Relaxed point defects in SnGe2O6 (P42/mnm)

Each is one defect in a periodic cell, named by the atoms that it adds and removes. Nearby atoms may have rearranged, and its site needn't be the most stable one. Unless it was free, the lattice is the bulk crystal's, which may come from another functional.

Sn in place of one O atom (Ge20O59Sn11, charge +4), loosely relaxed in r2SCAN+rVV10:
90
Lattice="0 4.5195 8.9246 9.0389 -4.5195 0 4.5195 9.0389 0" pbc="T T T"
O 2.972 -1.258 0.007
Sn 9.025 0.005 0.002
Sn 4.572 0.059 0.002
Sn 1.293 0.335 0.005
Sn 8.781 4.559 -0.001
O 6.084 5.891 0.005
O 10.137 3.724 1.395
Ge 11.37 2.06 1.498
Ge 6.807 2.225 1.507
O 12.663 5.49 1.479
Ge 6.766 6.782 1.54
O 5.42 8.129 1.542
Ge 6.766 -2.077 1.556
O 5.4 -0.854 1.595
O 9.963 -0.916 1.569
O 3.58 0.943 1.565
O 8.129 0.877 1.595
Ge 2.349 2.406 1.61
O 5.489 3.589 1.587
O 3.643 5.291 1.577
O 8.163 5.497 1.619
O 7.806 3.168 2.838
O 3.191 7.657 2.816
O 7.722 -1.321 2.921
O 1.348 1.378 2.864
O 5.873 1.366 2.894
O 10.368 1.354 2.867
O 5.885 5.892 2.908
O 10.436 5.911 2.874
O 7.701 7.728 2.888
Ge 4.519 9.033 2.931
Ge 4.508 0.037 3.009
Ge 9.046 0.004 3.007
O 3.233 3.187 2.97
Ge 4.604 4.514 3
Ge 9.106 4.565 2.975
Sn 6.828 2.283 4.427
O 9.925 3.726 4.439
O 12.748 5.337 4.426
O 3.707 5.354 4.442
O 8.257 5.368 4.447
Sn 2.269 6.771 4.418
O 5.4 8.238 4.42
O 3.706 0.842 4.488
O 8.227 0.828 4.5
Sn 2.251 2.254 4.489
O 0.837 3.705 4.486
O 5.396 3.711 4.48
Sn 6.842 6.813 4.483
Sn 11.338 6.793 4.486
O 9.914 8.244 4.481
Ge 9.057 4.536 5.927
Ge 4.504 4.552 5.923
O 3.232 7.696 5.944
Ge 4.584 9.02 5.901
Ge 9.112 9.084 5.949
Ge 9.043 -0.001 5.99
O 5.924 1.389 6.046
O 10.386 1.38 6.043
O 3.159 3.203 6.045
O 7.737 3.201 6
O 5.884 5.883 6.02
O 10.382 5.883 6.04
O 7.804 7.693 6.086
O 12.237 7.661 6.102
O 5.851 10.404 6.053
O 5.396 3.662 7.333
O 8.139 5.403 7.335
Ge 2.343 6.916 7.31
O 5.48 8.101 7.321
O 3.628 9.804 7.331
O 8.161 10.018 7.305
O 8.147 0.975 7.442
Ge 6.768 2.443 7.359
O 0.9 3.616 7.387
O 9.97 3.609 7.355
O 3.582 5.461 7.359
Ge 11.366 6.583 7.417
Ge 6.804 6.744 7.406
Ge 6.768 11.307 7.407
O 10.14 8.243 7.527
O 7.542 3.151 8.921
O 10.485 5.9 8.923
O 5.981 5.964 8.921
O 12.374 7.273 8.918
O 7.629 7.517 8.921
O 3.044 7.557 8.92
Sn 4.61 8.984 8.913
Sn 11.689 9.071 8.922
O 10.373 10.579 8.923

Sn in place of one O atom (Ge20O59Sn11, charge +6), loosely relaxed in r2SCAN+rVV10:
90
Lattice="0 4.5195 8.9246 9.0389 -4.5195 0 4.5195 9.0389 0" pbc="T T T"
O 3.089 -1.491 0.02
O 7.662 -1.505 0.009
Sn 9.046 4.56 0.01
O 10.502 5.959 0.048
O 3.206 2.964 0.149
O 12.096 2.987 0.063
O 5.847 6.053 0.085
O 5.695 1.598 0.231
Ge 6.8 -2.221 1.506
Sn 1.576 1.917 1.525
Ge 11.128 2.196 1.486
Ge 4.353 2.275 1.511
Ge 7.049 2.256 1.49
Ge 6.836 6.78 1.513
O 5.474 -0.886 1.598
O 9.846 -0.828 1.597
O 3.471 0.699 1.564
O 8.048 0.812 1.56
O 9.875 3.582 1.578
O 5.351 3.766 1.639
O 8.063 5.37 1.597
O 3.46 5.367 1.654
O 13.011 5.577 1.698
O 5.581 8.353 1.67
O 5.626 1.503 2.783
O 2.999 2.821 2.771
O 10.443 5.827 2.845
O 7.66 -1.362 2.921
O 10.25 1.351 2.9
O 7.674 3.148 2.922
O 5.817 6.063 2.909
O 3.074 7.582 2.864
O 7.77 7.598 2.91
Ge 4.542 -0.166 3.047
Ge 8.957 -0.005 3.012
Ge 9.045 4.541 2.987
Ge 4.553 4.824 3.048
Ge 4.343 8.779 3.047
O 3.629 0.768 4.438
O 0.822 3.617 4.421
O 5.286 3.753 4.416
O 12.757 5.313 4.432
O 5.421 8.273 4.443
O 8.129 0.784 4.468
Sn 11.153 2.224 4.483
Sn 6.727 2.292 4.493
O 9.873 3.747 4.461
O 3.567 5.311 4.488
O 8.155 5.301 4.459
Sn 11.285 6.72 4.478
Sn 6.844 6.809 4.518
O 9.906 8.23 4.51
Sn 2.384 2.35 4.639
Ge 8.989 -0.056 5.948
O 10.347 1.283 6.037
O 5.799 1.395 6.035
O 7.743 3.106 6.041
Ge 9.008 4.51 5.957
Ge 4.536 4.57 5.975
O 10.278 5.904 6.037
O 5.798 5.965 6.039
O 3.204 7.628 5.994
O 12.19 7.638 6.029
Ge 4.521 9.029 5.952
Ge 9.03 9.056 5.989
O 5.875 10.376 6.044
O 7.689 7.724 6.081
O 3.245 3.191 6.162
O 0.882 3.527 7.32
O 5.565 3.648 7.305
O 10.013 3.619 7.349
O 3.5 9.941 7.273
O 8.047 0.795 7.351
Ge 6.828 2.204 7.434
O 3.655 5.415 7.405
O 7.988 5.412 7.364
Ge 2.296 6.734 7.369
Ge 11.212 6.795 7.408
Ge 6.721 6.862 7.425
O 5.391 8.202 7.421
O 9.955 8.175 7.374
O 8.088 9.946 7.388
Ge 6.744 11.261 7.482
O 1.335 5.831 8.653
Sn 4.582 4.317 8.861
Sn 8.994 4.513 8.857
O 10.405 5.934 8.9
O 7.597 7.594 8.908
Sn 4.366 9.241 8.886
Sn 4.462 13.406 8.876

Sn in place of one O atom (Ge20O59Sn11, charge +3, atomic moments summing to 0.8 μB), loosely relaxed in r2SCAN+rVV10:
90
Lattice="0 4.5195 8.9246 9.0389 -4.5195 0 4.5195 9.0389 0" pbc="T T T"
O 1.454 1.474 0.003
O 5.905 1.516 0.03
O 7.615 3.077 0.015
O 12.122 3.076 0.019
O 5.596 8.111 1.343
Ge 6.643 -2.243 1.418
Ge 11.219 2.216 1.439
Ge 2.408 2.377 1.383
O 12.536 5.502 1.419
Ge 6.965 6.791 1.39
Ge 6.772 2.296 1.5
O 9.899 -0.975 1.595
O 5.436 -0.837 1.587
O 3.546 0.913 1.583
O 8.063 0.867 1.582
O 9.948 3.607 1.551
O 5.492 3.731 1.612
O 8.101 5.379 1.602
O 3.617 5.468 1.571
O 7.763 -1.484 2.909
O 10.353 1.325 2.867
O 5.821 1.418 2.885
Sn 0.227 1.476 2.935
O 7.729 3.138 2.886
O 12.084 3.104 2.872
O 3.201 3.213 2.858
O 10.344 5.887 2.865
O 5.717 6.177 2.909
O 7.713 7.705 2.871
Ge 4.787 7.883 2.946
Ge 4.524 0.052 2.97
Ge 8.995 0.089 2.98
Ge 9.069 4.471 2.963
Ge 4.513 4.56 2.972
O 3.651 0.814 4.443
O 0.797 3.676 4.426
O 5.376 3.789 4.436
O 8.228 5.294 4.442
O 3.687 5.395 4.447
O 9.851 8.255 4.45
O 8.172 0.821 4.462
Sn 11.201 2.208 4.498
Sn 6.766 2.299 4.456
Sn 2.381 2.358 4.496
O 9.875 3.701 4.469
Sn 11.161 6.747 4.515
Sn 6.968 6.795 4.54
O 12.673 5.394 4.564
O 5.445 8.153 4.62
Ge 8.983 -0.03 5.947
O 5.825 1.409 6.008
O 7.69 3.169 6.024
Ge 9.022 4.493 5.981
Ge 4.563 4.606 5.95
O 5.905 5.914 6.032
O 3.143 7.708 6.009
O 12.167 7.69 6.022
Ge 4.498 9.073 5.989
Ge 9.061 9.078 5.969
O 5.883 10.435 6.002
O 10.352 1.31 6.061
O 3.211 3.247 6.054
O 10.324 5.863 6.095
O 7.778 7.697 6.105
O 8.069 0.919 7.315
O 0.895 3.605 7.333
O 5.46 3.687 7.323
O 3.623 5.492 7.337
O 8.12 9.961 7.324
Ge 6.74 2.294 7.409
O 9.927 3.587 7.361
O 8.084 5.415 7.358
Ge 2.261 6.802 7.41
Ge 11.298 6.794 7.445
O 5.45 8.172 7.352
O 9.993 8.17 7.354
O 3.617 9.987 7.371
Ge 6.79 11.318 7.406
Ge 6.772 6.803 7.457
Sn 9.005 0.042 8.858
O 3.209 3.074 8.853
O 7.534 3.116 8.906
Sn 8.99 4.505 8.916
Sn 4.536 4.572 8.897
O 10.44 5.924 8.909
O 3.137 7.682 8.868
Sn 9.019 9.032 8.9
Sn 4.582 9.109 8.921
O 6.043 10.477 8.907
O 10.36 10.533 8.877

Sn in place of one O atom (Ge20O59Sn11, charge +1, atomic moments summing to 0.9 μB), loosely relaxed in r2SCAN+rVV10:
90
Lattice="0 4.5195 8.9246 9.0389 -4.5195 0 4.5195 9.0389 0" pbc="T T T"
Sn 8.978 0.024 -0.001
O 5.921 1.49 0.029
O 7.61 3.09 0.013
O 12.085 3.121 0.002
Sn 4.557 4.559 0.008
O 5.467 7.869 1.211
Ge 6.679 -2.239 1.419
Ge 11.239 2.231 1.442
Ge 2.357 2.335 1.43
O 12.578 5.569 1.373
Ge 6.918 6.735 1.387
Ge 6.761 2.305 1.503
O 5.434 -0.874 1.599
O 9.894 -0.838 1.586
O 3.602 0.891 1.572
O 8.044 0.91 1.589
O 9.955 3.622 1.554
O 5.495 3.727 1.613
O 8.147 5.401 1.606
O 3.605 5.463 1.557
O 7.794 -1.474 2.918
O 5.821 1.414 2.89
O 10.342 1.389 2.877
Sn 0.328 1.454 2.917
O 3.246 3.233 2.876
O 7.717 3.175 2.891
O 10.39 5.87 2.871
O 5.738 6.128 2.914
O 3.092 7.598 2.865
O 7.636 7.731 2.869
Ge 4.821 8.05 2.921
Ge 4.514 0.04 2.972
Ge 9.007 0.117 2.979
Ge 9.085 4.483 2.973
Ge 4.512 4.578 2.981
O 3.676 0.826 4.449
O 8.139 0.846 4.45
O 5.39 3.802 4.449
O 8.255 5.325 4.448
O 9.847 8.225 4.441
Sn 11.239 2.232 4.498
Sn 6.756 2.313 4.454
Sn 2.332 2.36 4.481
O 9.883 3.705 4.475
O 0.835 3.813 4.46
O 3.685 5.391 4.474
Sn 6.916 6.757 4.537
Sn 11.206 6.756 4.507
O 12.7 5.409 4.596
O 5.326 7.994 4.707
Ge 8.991 0.012 5.936
O 5.844 1.394 6.003
O 3.201 3.217 6.042
O 7.681 3.196 6.023
Ge 9.034 4.508 5.984
Ge 4.543 4.581 5.958
O 3.107 7.734 6.045
O 12.167 7.72 6.026
Ge 4.501 9.065 6.002
Ge 9.055 9.07 5.951
O 5.898 10.381 6.047
O 10.342 1.356 6.052
O 5.936 5.841 6.065
O 10.346 5.87 6.081
O 7.737 7.708 6.082
O 8.077 0.939 7.309
O 0.892 3.595 7.307
O 5.427 3.643 7.328
O 3.623 5.476 7.338
O 9.97 8.156 7.338
O 8.16 9.968 7.314
Ge 6.746 2.295 7.408
O 9.912 3.609 7.377
O 8.11 5.454 7.355
Ge 2.244 6.801 7.417
Ge 11.296 6.802 7.44
O 5.407 8.118 7.371
O 3.616 9.993 7.393
Ge 6.791 11.295 7.404
Ge 6.766 6.801 7.457
Sn 9.015 0.034 8.838
O 3.187 3.057 8.862
O 7.503 3.171 8.891
Sn 4.537 4.55 8.902
O 1.447 5.953 8.858
O 10.434 5.956 8.907
O 3.109 7.65 8.899
Sn 9.026 9.033 8.894
O 6.121 10.339 8.871
O 10.381 10.522 8.877

Sn in place of one O atom (Ge20O59Sn11, charge +5, atomic moments summing to 0.8 μB), loosely relaxed in r2SCAN+rVV10:
90
Lattice="0 4.5195 8.9246 9.0389 -4.5195 0 4.5195 9.0389 0" pbc="T T T"
O 3.081 -1.487 0.02
O 7.653 -1.508 0.017
O 12.084 3.004 0.043
Sn 9.035 4.552 0.005
O 10.472 5.972 0.037
O 5.864 6.061 0.042
O 3.234 2.994 0.114
O 5.696 1.58 0.207
Ge 6.793 -2.252 1.507
Ge 11.144 2.197 1.488
Ge 4.339 2.315 1.482
Ge 7.026 2.262 1.492
Ge 6.803 6.757 1.51
O 5.474 -0.891 1.608
O 9.906 -0.827 1.616
O 3.477 0.742 1.61
O 8.051 0.813 1.559
O 9.889 3.592 1.573
O 5.432 3.756 1.567
O 3.501 5.419 1.615
O 8.057 5.364 1.592
Sn 1.468 1.821 1.739
O 12.873 5.494 1.658
O 5.525 8.306 1.656
O 5.657 1.51 2.77
O 7.691 -1.389 2.909
O 10.262 1.358 2.908
O 3.314 3.093 2.853
O 7.704 3.133 2.922
O 12.084 3.058 2.887
O 10.41 5.841 2.859
O 5.785 6 2.892
O 7.736 7.597 2.905
Ge 4.525 -0.168 3.04
Ge 8.964 0.008 3.006
Ge 9.042 4.529 2.988
Ge 4.487 4.716 3.043
Ge 4.319 8.76 3.049
O 3.644 0.777 4.421
O 0.837 3.671 4.427
O 12.74 5.301 4.432
O 5.394 8.24 4.442
O 8.122 0.789 4.464
Sn 11.161 2.216 4.519
Sn 2.345 2.324 4.533
Sn 6.722 2.294 4.488
O 9.878 3.745 4.473
O 5.368 3.808 4.456
O 3.59 5.336 4.506
O 8.158 5.295 4.462
Sn 11.286 6.725 4.476
Sn 6.796 6.759 4.498
O 9.91 8.235 4.497
Ge 8.99 -0.039 5.944
Ge 4.524 9.021 5.947
O 5.798 1.387 6.031
O 7.744 3.1 6.047
Ge 9.007 4.51 5.965
Ge 4.522 4.562 5.974
O 10.281 5.907 6.036
O 3.205 7.627 6.03
O 12.193 7.647 6.023
O 7.688 7.701 6.046
Ge 9.019 9.048 5.976
O 5.867 10.387 6.01
O 10.336 1.304 6.081
O 3.23 3.165 6.091
O 5.789 5.958 6.068
O 8.043 0.804 7.348
O 0.897 3.55 7.309
O 5.539 3.633 7.309
O 3.508 9.954 7.261
Ge 6.815 2.208 7.431
O 10.015 3.625 7.357
O 3.619 5.38 7.418
O 8.001 5.396 7.372
Ge 2.299 6.746 7.437
Ge 11.213 6.799 7.406
Ge 6.734 6.853 7.418
O 5.422 8.216 7.404
O 9.946 8.174 7.364
O 8.081 9.937 7.372
Ge 6.756 11.275 7.438
O 1.326 5.888 8.765
Sn 4.576 4.32 8.877
Sn 9.012 4.493 8.877
O 10.401 5.942 8.901
O 7.618 7.566 8.9
Sn 4.393 9.25 8.866
Sn 4.466 13.416 8.859
